Relaxed crystal structures

Mg3Cu8Sn (R3m), relaxed in r2SCAN:
{"group": "R3m", "cell": {"a": 4.923, "c": 24.267}, "sites": [["Mg", "3a", 0, 0, 0], ["Mg", "3a", 0, 0, 0.1238], ["Mg", "3a", 0, 0, 0.4979], ["Cu", "3a", 0, 0, 0.3114], ["Cu", "3a", 0, 0, 0.8111], ["Cu", "9b", 0.1661, 0.8339, 0.3954], ["Cu", "9b", 0.1668, 0.8332, 0.8934], ["Sn", "3a", 0, 0, 0.6236]]}

MgCu2Sn (Fm-3m), relaxed in r2SCAN:
{"group": "Fm-3m", "cell": {"a": 6.334}, "sites": [["Sn", "4a", 0, 0, 0], ["Mg", "4b", 0.5, 0.5, 0.5], ["Cu", "8c", 0.25, 0.25, 0.25]]}

MgCu2 (Fd-3m), relaxed in PBEsol:
{"group": "Fd-3m", "origin": 2, "cell": {"a": 6.934}, "sites": [["Mg", "8a", 0.125, 0.125, 0.125], ["Cu", "16d", 0.5, 0.5, 0.5]]}
